Relaxed surfaces of Ru7RhGe12 (P21212)

Miller indices refer to the conventional cell with roughly a = 5.7 Å, b = 11.5 Å, c = 9.3 Å. A slab's termination, or an adsorbate's site, needn't be the most stable one. Unless it was free, the lattice is the bulk crystal's, which may come from another functional.

A (011) slab (24 Ge, 2 Rh and 14 Ru atoms), relaxed in RPBE with the first 22 atoms held:
40
Lattice="5.8283 0 0 0 14.929 0 0 0 21.5647" pbc="T T F"
Ge 1.638 4.463 6.126
Ge 4.171 11.911 6.112
Ge 1.747 1.112 6.793
Ge 4.102 8.566 6.775
Ge 4.768 4.944 7.124
Ge 1.072 12.412 7.117
Ru 2.871 6.392 7.419
Ru 2.967 13.863 7.412
Ru 0.014 2.775 7.47
Ru 5.81 10.252 7.472
Ru 2.914 3.305 8.056
Ru 2.914 10.776 8.065
Ru 5.789 7.186 8.167
Ru 0.059 14.637 8.166
Ge 3.874 1.077 8.502
Ge 1.982 8.528 8.508
Ge 1.248 4.998 8.783
Ge 4.602 12.463 8.756
Ge 0.932 1.867 9.502
Ge 4.869 9.34 9.491
Ge 3.82 6.625 9.656
Ge 2.047 14.11 9.662
Ge 4.534 3.665 9.873
Ge 1.292 11.106 9.883
Ru 2.92 1.869 10.896
Ru 0.042 5.535 10.886
Ru 2.889 9.308 10.891
Rh 5.78 13.005 10.864
Ge 0.96 7.777 11.293
Ge 4.805 0.297 11.353
Ge 1.974 4.103 11.639
Ru 0.021 2.548 11.728
Ru 5.78 10.056 11.725
Ge 3.809 11.556 11.666
Rh 3.01 6.365 11.896
Ru 2.796 13.814 11.911
Ge 1.457 0.766 12.683
Ge 4.517 4.437 12.721
Ge 4.319 8.279 12.721
Ge 1.299 11.907 12.755

A (011) slab with H added as an adsorbate (24 Ge, 1 H, 2 Rh and 14 Ru atoms), relaxed in RPBE with the first 22 atoms held:
41
Lattice="5.8283 0 0 0 14.929 0 0 0 21.5647" pbc="T T F"
Ge 1.638 4.463 6.126
Ge 4.171 11.911 6.112
Ge 1.747 1.112 6.793
Ge 4.102 8.566 6.775
Ge 4.768 4.944 7.124
Ge 1.072 12.412 7.117
Ru 2.871 6.392 7.419
Ru 2.967 13.863 7.412
Ru 0.014 2.775 7.47
Ru 5.81 10.252 7.472
Ru 2.914 3.305 8.056
Ru 2.914 10.776 8.065
Ru 5.789 7.186 8.167
Ru 0.059 14.637 8.166
Ge 3.874 1.077 8.502
Ge 1.982 8.528 8.508
Ge 1.248 4.998 8.783
Ge 4.602 12.463 8.756
Ge 0.932 1.867 9.502
Ge 4.869 9.34 9.491
Ge 3.82 6.625 9.656
Ge 2.047 14.11 9.662
Ge 4.536 3.668 9.871
Ge 1.283 11.087 9.869
Rh 5.809 13.003 10.842
Ru 2.914 1.881 10.894
Ru 0.046 5.539 10.885
Ru 2.888 9.325 10.892
Ge 4.782 0.294 11.315
Ge 0.965 7.784 11.31
Ge 1.971 4.11 11.649
Ru 0.016 2.55 11.742
Ru 5.779 10.075 11.733
Ge 3.805 11.564 11.695
Rh 3.021 6.372 11.906
Ru 2.779 13.804 12.034
Ge 1.443 0.781 12.676
Ge 4.525 4.448 12.72
Ge 4.309 8.298 12.732
Ge 1.257 11.931 12.791
H 3.723 14.14 13.327

A (011) slab with H added as an adsorbate (24 Ge, 1 H, 2 Rh and 14 Ru atoms), relaxed in RPBE with the first 22 atoms held:
41
Lattice="5.8283 0 0 0 14.929 0 0 0 21.5647" pbc="T T F"
Ge 1.327 11.914 6.327
Ge 1.484 0.807 6.387
Ge 4.501 4.457 6.362
Ge 4.289 8.322 6.352
Rh 2.989 6.404 7.172
Ru 2.817 13.855 7.154
Ru 0.042 2.577 7.335
Ru 5.762 10.078 7.335
Ge 1.974 4.142 7.445
Ge 3.813 11.601 7.418
Ge 4.827 0.317 7.727
Ge 0.944 7.797 7.793
Ru 2.954 1.919 8.178
Ru 0 5.548 8.232
Ru 2.856 9.382 8.165
Rh 0 13.013 8.232
Ge 4.581 3.66 9.2
Ge 1.227 11.098 9.205
Ge 3.82 6.625 9.409
Ge 2.047 14.11 9.402
Ge 0.932 1.867 9.562
Ge 4.869 9.34 9.574
Ge 1.177 4.985 10.315
Ge 4.674 12.511 10.352
Ge 1.881 8.6 10.591
Ge 3.987 1.123 10.653
Ru 5.722 7.197 10.939
Ru 0.181 14.696 10.944
Ru 2.927 3.32 11.036
Ru 2.908 10.806 11.034
Ru 0.056 2.847 11.614
Ru 5.79 10.323 11.584
Ru 2.766 6.43 11.687
Ru 3.035 13.902 11.656
Ge 4.693 4.967 11.973
Ge 1.143 12.438 11.992
Ge 1.836 1.186 12.274
H 1.106 6.828 12.333
Ge 4.017 8.651 12.292
Ge 1.754 4.341 13.045
Ge 4.194 11.953 12.985

A (011) slab with H added as an adsorbate (24 Ge, 1 H, 2 Rh and 14 Ru atoms), relaxed in RPBE with the first 22 atoms held:
41
Lattice="5.8283 0 0 0 14.929 0 0 0 21.5647" pbc="T T F"
Ge 1.638 4.463 6.126
Ge 4.171 11.911 6.112
Ge 1.747 1.112 6.793
Ge 4.102 8.566 6.775
Ge 4.768 4.944 7.124
Ge 1.072 12.412 7.117
Ru 2.871 6.392 7.419
Ru 2.967 13.863 7.412
Ru 0.014 2.775 7.47
Ru 5.81 10.252 7.472
Ru 2.914 3.305 8.056
Ru 2.914 10.776 8.065
Ru 5.789 7.186 8.167
Ru 0.059 14.637 8.166
Ge 3.874 1.077 8.502
Ge 1.982 8.528 8.508
Ge 1.248 4.998 8.783
Ge 4.602 12.463 8.756
Ge 0.932 1.867 9.502
Ge 4.869 9.34 9.491
Ge 3.82 6.625 9.656
Ge 2.047 14.11 9.662
Ge 4.554 3.684 9.853
Ge 1.299 11.096 9.883
Ru 2.927 1.91 10.913
Ru 0.039 5.549 10.891
Ru 2.893 9.308 10.895
Rh 5.794 12.983 10.855
Ge 4.815 0.265 11.237
Ge 0.962 7.785 11.312
Ge 1.978 4.134 11.607
Ru 5.781 10.056 11.729
Ge 3.81 11.559 11.674
Ru 5.791 2.559 11.759
Rh 3.036 6.346 11.903
Ru 2.794 13.826 11.905
H 4.081 2.424 12.332
Ge 1.441 0.766 12.682
Ge 4.297 8.308 12.753
Ge 1.304 11.907 12.76
Ge 4.726 4.664 12.891

A (011) slab with S added as an adsorbate (24 Ge, 2 Rh, 14 Ru and 1 S atoms), relaxed in RPBE with the first 22 atoms held:
41
Lattice="5.8283 0 0 0 14.929 0 0 0 21.5647" pbc="T T F"
Ge 1.327 11.914 6.327
Ge 1.484 0.807 6.387
Ge 4.501 4.457 6.362
Ge 4.289 8.322 6.352
Rh 2.989 6.404 7.172
Ru 2.817 13.855 7.154
Ru 0.042 2.577 7.335
Ru 5.762 10.078 7.335
Ge 1.974 4.142 7.445
Ge 3.813 11.601 7.418
Ge 4.827 0.317 7.727
Ge 0.944 7.797 7.793
Ru 2.954 1.919 8.178
Ru 0 5.548 8.232
Ru 2.856 9.382 8.165
Rh 0 13.013 8.232
Ge 4.581 3.66 9.2
Ge 1.227 11.098 9.205
Ge 3.82 6.625 9.409
Ge 2.047 14.11 9.402
Ge 0.932 1.867 9.562
Ge 4.869 9.34 9.574
Ge 1.171 4.974 10.325
Ge 4.663 12.509 10.348
Ge 1.9 8.619 10.56
Ge 3.965 1.137 10.656
Ru 5.76 7.19 10.902
Ru 0.148 14.694 10.913
Ru 2.898 10.827 11.031
Ru 2.907 3.334 11.055
Ru 5.826 2.867 11.581
Ru 5.786 10.321 11.583
Ru 2.798 6.483 11.712
Ru 3.018 13.911 11.655
Ge 1.138 12.44 12.012
Ge 4.687 5 12.054
Ge 1.765 1.164 12.24
Ge 4.009 8.679 12.305
Ge 4.217 12.005 12.99
S 0.888 6.65 13.121
Ge 1.668 4.197 13.218

A (011) slab with S added as an adsorbate (24 Ge, 2 Rh, 14 Ru and 1 S atoms), relaxed in RPBE with the first 22 atoms held:
41
Lattice="5.8283 0 0 0 14.929 0 0 0 21.5647" pbc="T T F"
Ge 1.327 11.914 6.327
Ge 1.484 0.807 6.387
Ge 4.501 4.457 6.362
Ge 4.289 8.322 6.352
Rh 2.989 6.404 7.172
Ru 2.817 13.855 7.154
Ru 0.042 2.577 7.335
Ru 5.762 10.078 7.335
Ge 1.974 4.142 7.445
Ge 3.813 11.601 7.418
Ge 4.827 0.317 7.727
Ge 0.944 7.797 7.793
Ru 2.954 1.919 8.178
Ru 0 5.548 8.232
Ru 2.856 9.382 8.165
Rh 0 13.013 8.232
Ge 4.581 3.66 9.2
Ge 1.227 11.098 9.205
Ge 3.82 6.625 9.409
Ge 2.047 14.11 9.402
Ge 0.932 1.867 9.562
Ge 4.869 9.34 9.574
Ge 4.577 12.57 10.272
Ge 1.127 4.976 10.356
Ge 1.939 8.564 10.37
Ge 3.978 1.115 10.709
Ru 5.764 7.214 10.862
Ru 0.152 14.631 10.949
Ru 2.977 10.781 10.993
Ru 2.904 3.324 11.059
Ru 0.014 2.877 11.583
Ru 2.736 6.533 11.72
Ru 0.055 10.015 11.743
Ru 2.988 13.854 11.659
Ge 1.086 12.318 11.965
Ge 4.58 4.967 12.066
Ge 1.779 1.18 12.274
Ge 3.817 8.731 12.323
S 0.832 7.902 12.9
Ge 4.273 11.97 12.952
Ge 1.722 4.341 13.08

A (011) slab (24 Ge, 2 Rh and 14 Ru atoms), relaxed in RPBE with the first 22 atoms held:
40
Lattice="5.8283 0 0 0 14.929 0 0 0 21.5647" pbc="T T F"
Ge 1.327 11.914 6.327
Ge 1.484 0.807 6.387
Ge 4.501 4.457 6.362
Ge 4.289 8.322 6.352
Rh 2.989 6.404 7.172
Ru 2.817 13.855 7.154
Ru 0.042 2.577 7.335
Ru 5.762 10.078 7.335
Ge 1.974 4.142 7.445
Ge 3.813 11.601 7.418
Ge 4.827 0.317 7.727
Ge 0.944 7.797 7.793
Ru 2.954 1.919 8.178
Ru 0 5.548 8.232
Ru 2.856 9.382 8.165
Rh 0 13.013 8.232
Ge 4.581 3.66 9.2
Ge 1.227 11.098 9.205
Ge 3.82 6.625 9.409
Ge 2.047 14.11 9.402
Ge 0.932 1.867 9.562
Ge 4.869 9.34 9.574
Ge 1.188 5.034 10.313
Ge 4.657 12.517 10.339
Ge 3.976 1.123 10.657
Ge 1.869 8.586 10.651
Ru 5.677 7.226 10.94
Ru 0.172 14.688 10.939
Ru 2.92 10.799 11.036
Ru 2.92 3.322 11.054
Ru 0.035 2.831 11.595
Ru 2.81 6.428 11.647
Ru 5.801 10.301 11.59
Ru 3.028 13.898 11.66
Ge 4.715 4.972 11.958
Ge 1.125 12.439 11.961
Ge 1.818 1.185 12.272
Ge 4.027 8.645 12.277
Ge 1.615 4.517 12.962
Ge 4.204 11.964 12.976
